Relaxed crystal structures

UFe2P2 (I4/mmm), relaxed in PBE:
{"group": "I4/mmm", "cell": {"a": 3.802, "c": 9.4}, "sites": [["U", "2a", 0, 0, 0], ["Fe", "4d", 0, 0.5, 0.25], ["P", "4e", 0, 0, 0.3742]]}

UCuP2 (I4/mmm), relaxed in PBE:
{"group": "I4/mmm", "cell": {"a": 3.76, "c": 18.694}, "sites": [["U", "4e", 0, 0, 0.1089], ["Cu", "4d", 0, 0.5, 0.25], ["P", "4c", 0, 0.5, 0], ["P", "4e", 0, 0, 0.3314]]}
